Relaxed structures from a DFT study of these cases:
- the reaction Zr(CH3)2* + F* + CH4(g) → Zr(CH3)3* + HF(g) at a top Zr atom (originally bonded to 6 F) on amorphous ZrF4
- the reaction Zr(CH3)3* + F* → Zr vacancy + ZrF(CH3)3(g) at a top Zr atom (originally bonded to 6 F) on amorphous ZrF4
- the reaction Zr* + 4 F* → Zr vacancy + ZrF4(g) at a top Zr atom (originally bonded to 6 F) on amorphous ZrF4
- the reaction Zr* + 4 F* + 3 CH4(g) → Zr vacancy + ZrF(CH3)3(g) + 3 HF(g) at a top Zr atom (originally bonded to 6 F) on amorphous ZrF4
- the reaction Zr(CH3)2* + F* + Al(CH3)3(g) → Zr(CH3)3* + AlF(CH3)2(g) at a top Zr atom (originally bonded to 6 F) on amorphous ZrF4
- the reaction Zr* + 4 F* + 3 Al(CH3)3(g) → Zr vacancy + ZrF(CH3)3(g) + 3 AlF(CH3)2(g) at a top Zr atom (originally bonded to 6 F) on amorphous ZrF4
- a top Zr atom (originally bonded to 6 F) carrying 2 CH3 (the surface has 2 F fewer) on amorphous ZrF4
- a top Zr atom (originally bonded to 6 F) carrying 3 CH3 (the surface has 3 F fewer) on amorphous ZrF4

They can include metastable forms and reference structures, such as a clean host or a free molecule. Learned potentials proposed many of the starting structures, and made any amorphous part.

A slab (C3F81H9Zr21), relaxed in r2SCAN+rVV10 with the first 29 atoms held:
114
Lattice="11.8 0 0 0 11.8 0 0 0 32.5" pbc="T T F"
F 5.17 3.667 6
F 0.532 4.225 6.299
F 5.885 0.834 6.603
F 3.021 1.759 6.646
F 0.841 9.251 6.901
F 9.832 0.775 7.142
Zr 4.769 2.257 7.186
F 8.232 7.753 7.41
F 10.081 3.403 7.685
F 5.358 6.38 7.696
F 0.776 6.566 7.722
Zr 11.765 4.638 8.037
F 10.121 5.927 7.964
F 6.467 2.883 8.49
F 3.026 7.664 8.563
Zr 1.106 8.451 8.568
F 0.235 2.608 8.72
F 3.941 3.478 8.74
F 10.767 8.273 8.673
F 2.725 10.107 8.707
Zr 10.246 1.605 8.767
F 4.37 0.72 8.857
F 1.751 4.505 8.991
F 11.655 0.06 9.06
Zr 8.93 7.241 9.077
F 4.989 9.115 9.229
Zr 4.928 7.051 9.395
F 8.822 0.213 9.552
F 8.221 5.291 9.582
F 6.929 7.455 9.743
F 8.909 2.827 9.789
F 8.546 9.29 9.781
Zr 4.119 10.896 9.959
F 6.293 10.956 10.046
F 11.193 4.9 10.104
F 5.763 5.207 10.102
F 3.409 5.926 10.126
F 0.646 9.703 10.1
Zr 7.029 3.529 10.329
F 0.807 7.121 10.257
F 2.226 11.668 10.548
Zr 3.127 3.924 10.571
F 2.179 2.308 10.835
F 10.876 1.406 10.857
F 5.024 3.03 10.857
F 10.007 7.046 10.873
F 7.052 1.676 11.004
Zr 8.096 10.842 11.078
Zr 0.279 11.546 11.119
F 10.271 10.599 11.164
F 3.486 9.51 11.36
F 1.457 4.755 11.524
F 4.909 7.478 11.484
F 4.447 0.225 11.618
Zr 11.69 6.1 11.837
F 7.667 4.141 12.14
F 2.371 7.26 12.304
F 8.257 9.267 12.346
F 8.866 0.404 12.366
F 3.886 4.636 12.353
F 10.1 5.019 12.542
F 6.56 11.067 12.508
F 0.766 10.222 12.57
F 0.758 1.004 12.679
F 11.566 7.898 12.794
F 8.172 6.759 13.032
Zr 3.836 8.266 13.107
F 5.032 2.398 13.41
F 5.95 8.354 13.56
F 4.331 10.212 13.62
Zr 5.211 0.394 13.697
F 0.55 5.56 13.663
F 3.16 0.68 13.935
F 9.165 2.736 13.886
F 10.525 10.936 13.927
F 2.639 3.076 13.993
F 6.253 5.005 13.977
Zr 8.404 4.893 14.059
F 4.188 6.572 14.148
F 7.118 1.158 14.15
F 2.212 8.836 14.303
Zr 4.354 4.293 14.408
Zr 7.845 8.45 14.379
Zr 9.144 0.703 14.494
Zr 0.093 9.365 14.51
F 9.863 8.549 14.569
F 8.153 10.61 14.551
Zr 1.387 1.519 14.716
F 11.106 1.322 14.903
F 1.141 11.241 14.871
F 10.094 5.573 14.991
H 2.24 5.593 15.093
F 0.58 3.384 15.247
F 7.871 6.621 15.331
F 0.258 7.485 15.349
F 5.225 11.784 15.52
F 7.929 4.021 15.66
F 5.067 3.29 15.836
C 2.848 5.115 15.869
Zr 0.174 5.376 15.957
F 6.94 8.88 15.977
F 8.857 0.797 16.334
F 11.427 9.815 16.277
F 2.128 1.49 16.437
H 2.405 4.274 16.407
H 3.246 5.866 16.548
H 10.13 3.451 16.825
C 10.734 4.197 17.349
H 1.532 7.188 17.66
C 0.785 6.406 17.82
H 11.416 3.667 18.026
H 10.065 4.81 17.959
H 11.669 6.898 18.176
H 1.13 5.738 18.612

A slab (C3F81H9Zr21), relaxed in r2SCAN+rVV10 with the first 29 atoms held:
114
Lattice="11.8 0 0 0 11.8 0 0 0 32.5" pbc="T T F"
F 5.17 3.667 6
F 0.532 4.225 6.299
F 5.885 0.834 6.603
F 3.021 1.759 6.646
F 0.841 9.251 6.901
F 9.832 0.775 7.142
Zr 4.769 2.257 7.186
F 8.232 7.753 7.41
F 10.081 3.403 7.685
F 5.358 6.38 7.696
F 0.776 6.566 7.722
Zr 11.765 4.638 8.037
F 10.121 5.927 7.964
F 6.467 2.883 8.49
F 3.026 7.664 8.563
Zr 1.106 8.451 8.568
F 0.235 2.608 8.72
F 3.941 3.478 8.74
F 10.767 8.273 8.673
F 2.725 10.107 8.707
Zr 10.246 1.605 8.767
F 4.37 0.72 8.857
F 1.751 4.505 8.991
F 11.655 0.06 9.06
Zr 8.93 7.241 9.077
F 4.989 9.115 9.229
Zr 4.928 7.051 9.395
F 8.822 0.213 9.552
F 8.221 5.291 9.582
F 6.932 7.45 9.731
F 8.905 2.829 9.787
F 8.546 9.286 9.76
Zr 4.123 10.899 9.956
F 6.295 10.954 10.032
F 11.181 4.897 10.108
F 5.759 5.2 10.102
F 3.409 5.935 10.142
F 0.652 9.704 10.096
Zr 7.024 3.521 10.323
F 0.817 7.118 10.266
F 2.228 11.68 10.546
Zr 3.129 3.932 10.579
F 10.87 1.41 10.85
F 2.172 2.325 10.869
F 5.016 3.028 10.872
F 10.007 7.067 10.883
F 7.046 1.67 10.995
F 10.283 10.591 11.144
Zr 8.096 10.826 11.073
Zr 0.279 11.55 11.12
F 3.506 9.519 11.36
F 1.452 4.771 11.537
F 4.965 7.496 11.474
F 4.462 0.248 11.601
Zr 11.671 6.098 11.829
F 7.651 4.077 12.157
F 2.457 7.251 12.339
F 8.299 9.232 12.317
F 8.875 0.358 12.375
F 3.876 4.637 12.368
F 6.569 11.063 12.492
F 10.057 5.063 12.561
F 0.812 10.231 12.555
F 0.703 1.009 12.697
F 11.655 7.906 12.78
F 8.076 6.677 13
Zr 3.912 8.3 13.099
F 5.067 2.445 13.504
F 6.022 8.424 13.551
F 4.364 10.255 13.611
Zr 5.201 0.427 13.687
F 0.464 5.574 13.673
F 9.178 2.605 13.842
F 3.135 0.735 13.864
F 10.551 10.867 13.897
F 6.244 5.013 14
F 2.642 3.13 14.077
Zr 8.386 4.741 14.069
F 4.317 6.631 14.147
F 7.129 1.068 14.178
Zr 7.941 8.336 14.33
F 2.303 8.894 14.281
Zr 4.317 4.382 14.447
Zr 9.161 0.604 14.511
F 9.969 8.435 14.518
Zr 0.181 9.357 14.5
F 8.188 10.48 14.557
Zr 1.365 1.538 14.723
H 2.19 5.767 14.889
F 1.17 11.224 14.866
F 11.095 1.208 14.989
F 10.148 4.85 15.111
F 0.468 3.331 15.189
F 8.196 6.462 15.298
F 0.537 7.5 15.394
F 5.136 0.055 15.519
F 7.764 3.79 15.573
C 2.738 5.361 15.742
F 4.936 3.455 15.96
Zr 0.141 5.43 15.978
F 7.059 8.62 15.97
F 11.422 9.787 16.245
F 8.819 0.687 16.343
H 2.302 4.524 16.288
F 2.129 1.462 16.43
H 3.104 6.145 16.402
H 10.061 7.307 16.851
C 10.655 6.554 17.375
H 1.3 3.469 17.783
C 0.571 4.28 17.834
H 11.389 3.821 18.028
H 9.983 5.927 17.965
H 11.321 7.088 18.064
H 0.803 4.908 18.699

A slab (C3F81H9Zr21), relaxed in r2SCAN+rVV10 with the first 29 atoms held:
114
Lattice="11.8 0 0 0 11.8 0 0 0 32.5" pbc="T T F"
F 5.17 3.667 6
F 0.532 4.225 6.299
F 5.885 0.834 6.603
F 3.021 1.759 6.646
F 0.841 9.251 6.901
F 9.832 0.775 7.142
Zr 4.769 2.257 7.186
F 8.232 7.753 7.41
F 10.081 3.403 7.685
F 5.358 6.38 7.696
F 0.776 6.566 7.722
Zr 11.765 4.638 8.037
F 10.121 5.927 7.964
F 6.467 2.883 8.49
F 3.026 7.664 8.563
Zr 1.106 8.451 8.568
F 0.235 2.608 8.72
F 3.941 3.478 8.74
F 10.767 8.273 8.673
F 2.725 10.107 8.707
Zr 10.246 1.605 8.767
F 4.37 0.72 8.857
F 1.751 4.505 8.991
F 11.655 0.06 9.06
Zr 8.93 7.241 9.077
F 4.989 9.115 9.229
Zr 4.928 7.051 9.395
F 8.822 0.213 9.552
F 8.221 5.291 9.582
F 6.928 7.456 9.744
F 8.902 2.821 9.784
F 8.55 9.288 9.78
Zr 4.122 10.896 9.957
F 6.298 10.954 10.042
F 11.203 4.905 10.113
F 5.763 5.207 10.1
F 3.408 5.921 10.112
F 0.646 9.706 10.097
Zr 7.026 3.53 10.328
F 0.805 7.124 10.259
Zr 3.115 3.916 10.558
F 2.232 11.664 10.553
F 2.163 2.299 10.806
F 10.876 1.408 10.857
F 5.011 3.03 10.868
F 10.018 7.045 10.875
F 7.04 1.681 11.013
Zr 8.099 10.837 11.078
Zr 0.282 11.551 11.117
F 10.272 10.598 11.166
F 3.496 9.525 11.366
F 1.456 4.743 11.53
F 4.909 7.482 11.492
F 4.464 0.251 11.602
Zr 11.712 6.108 11.858
F 7.695 4.139 12.116
F 3.89 4.68 12.31
F 2.367 7.295 12.273
F 8.235 9.251 12.343
F 8.866 0.401 12.36
F 6.56 11.07 12.502
F 10.155 5.066 12.619
F 0.763 10.22 12.562
F 0.763 1 12.68
F 11.569 7.899 12.835
F 8.16 6.745 13.056
Zr 3.832 8.277 13.11
F 5.053 2.477 13.484
F 5.92 8.303 13.625
F 4.366 10.223 13.608
Zr 5.217 0.418 13.678
F 0.665 5.61 13.692
F 2.612 3.073 13.837
F 3.173 0.698 13.872
F 9.159 2.703 13.884
F 6.086 5.049 13.906
F 10.535 10.951 13.914
F 7.118 1.15 14.143
Zr 8.318 4.851 14.098
F 4.056 6.573 14.193
F 2.225 8.882 14.285
Zr 4.254 4.321 14.358
Zr 7.846 8.434 14.383
Zr 9.153 0.702 14.49
Zr 0.106 9.403 14.514
F 8.163 10.604 14.53
F 9.869 8.527 14.587
Zr 1.413 1.532 14.715
F 11.126 1.357 14.892
H 10.466 6.223 14.887
F 1.148 11.243 14.862
H 10.664 4.394 15.133
F 7.788 6.594 15.34
F 0.748 3.362 15.384
C 10.121 5.31 15.361
F 0.352 7.555 15.41
F 5.204 0.014 15.501
F 7.621 3.861 15.552
F 2.762 4.985 15.561
F 4.841 3.421 15.895
Zr 0.775 5.521 16.018
F 7.005 8.896 16.004
F 8.878 0.79 16.333
F 11.383 9.871 16.262
F 2.275 1.389 16.37
H 9.778 5.409 16.384
H 2.57 7.409 16.957
C 1.882 6.745 17.497
H 11.064 3.727 17.631
C 11.782 4.526 17.828
H 1.194 7.375 18.071
H 2.468 6.142 18.195
H 0.864 4.08 18.306
H 11.345 5.227 18.546

A slab (C3F81H9Zr21), relaxed in r2SCAN+rVV10 with the first 29 atoms held:
114
Lattice="11.8 0 0 0 11.8 0 0 0 32.5" pbc="T T F"
F 5.17 3.667 6
F 0.532 4.225 6.299
F 5.885 0.834 6.603
F 3.021 1.759 6.646
F 0.841 9.251 6.901
F 9.832 0.775 7.142
Zr 4.769 2.257 7.186
F 8.232 7.753 7.41
F 10.081 3.403 7.685
F 5.358 6.38 7.696
F 0.776 6.566 7.722
Zr 11.765 4.638 8.037
F 10.121 5.927 7.964
F 6.467 2.883 8.49
F 3.026 7.664 8.563
Zr 1.106 8.451 8.568
F 0.235 2.608 8.72
F 3.941 3.478 8.74
F 10.767 8.273 8.673
F 2.725 10.107 8.707
Zr 10.246 1.605 8.767
F 4.37 0.72 8.857
F 1.751 4.505 8.991
F 11.655 0.06 9.06
Zr 8.93 7.241 9.077
F 4.989 9.115 9.229
Zr 4.928 7.051 9.395
F 8.822 0.213 9.552
F 8.221 5.291 9.582
F 6.931 7.446 9.742
F 8.532 9.285 9.718
F 8.902 2.823 9.792
Zr 4.109 10.901 9.967
F 6.286 10.964 10.03
F 11.199 4.917 10.106
F 5.76 5.199 10.102
F 3.408 5.927 10.119
F 0.643 9.695 10.093
Zr 7.024 3.53 10.335
F 0.825 7.122 10.255
F 2.214 11.667 10.543
Zr 3.119 3.927 10.569
F 2.169 2.313 10.813
F 10.865 1.391 10.86
F 5.005 3.033 10.887
F 10.015 7.074 10.887
F 7.016 1.683 10.997
Zr 8.092 10.813 11.046
F 10.258 10.541 11.088
Zr 0.252 11.516 11.115
F 3.52 9.516 11.379
F 4.949 7.475 11.489
F 4.463 0.252 11.621
F 1.453 4.758 11.553
Zr 11.699 6.125 11.836
F 7.678 4.093 12.17
F 8.836 0.404 12.295
F 3.904 4.681 12.329
F 2.433 7.247 12.286
F 8.194 9.186 12.268
F 0.919 10.23 12.523
F 6.575 11.039 12.485
F 0.779 0.995 12.645
F 10.116 5.051 12.56
F 11.671 7.95 12.769
F 8.111 6.672 13.013
Zr 3.874 8.255 13.12
F 5.112 2.467 13.601
F 4.45 10.194 13.609
F 10.595 11.027 13.585
Zr 5.282 0.403 13.68
F 0.542 5.689 13.688
F 5.947 8.231 13.653
F 2.72 2.969 13.829
F 3.228 0.614 13.934
F 9.27 2.67 13.879
F 6.166 4.958 14.003
F 7.186 1.119 14.1
Zr 8.428 4.828 14.083
F 4.094 6.536 14.248
Zr 7.898 8.394 14.325
F 2.296 8.879 14.264
Zr 9.231 0.646 14.442
Zr 4.231 4.334 14.396
F 9.907 8.491 14.369
Zr 0.117 9.452 14.446
F 8.257 10.541 14.456
Zr 1.438 1.445 14.636
F 0.495 3.265 14.697
F 1.259 11.187 14.912
F 11.183 1.146 15.012
F 10.165 5.256 15.082
F 8.036 6.555 15.323
F 2.518 4.908 15.372
H 1.244 7.121 15.367
F 5.296 11.785 15.502
F 7.837 3.887 15.6
H 11.203 7.158 15.676
C 0.382 7.628 15.799
Zr 0.398 5.008 15.887
F 4.782 3.6 16.029
F 7.111 8.832 15.979
F 11.011 10.166 15.972
F 8.828 0.739 16.259
F 2.105 1.731 16.372
H 10.271 3.098 16.657
H 0.561 7.929 16.828
C 11.018 3.681 17.201
H 2.205 6.226 17.705
H 11.655 2.997 17.77
C 1.398 5.495 17.809
H 10.485 4.31 17.925
H 1.844 4.554 18.156
H 0.71 5.839 18.586
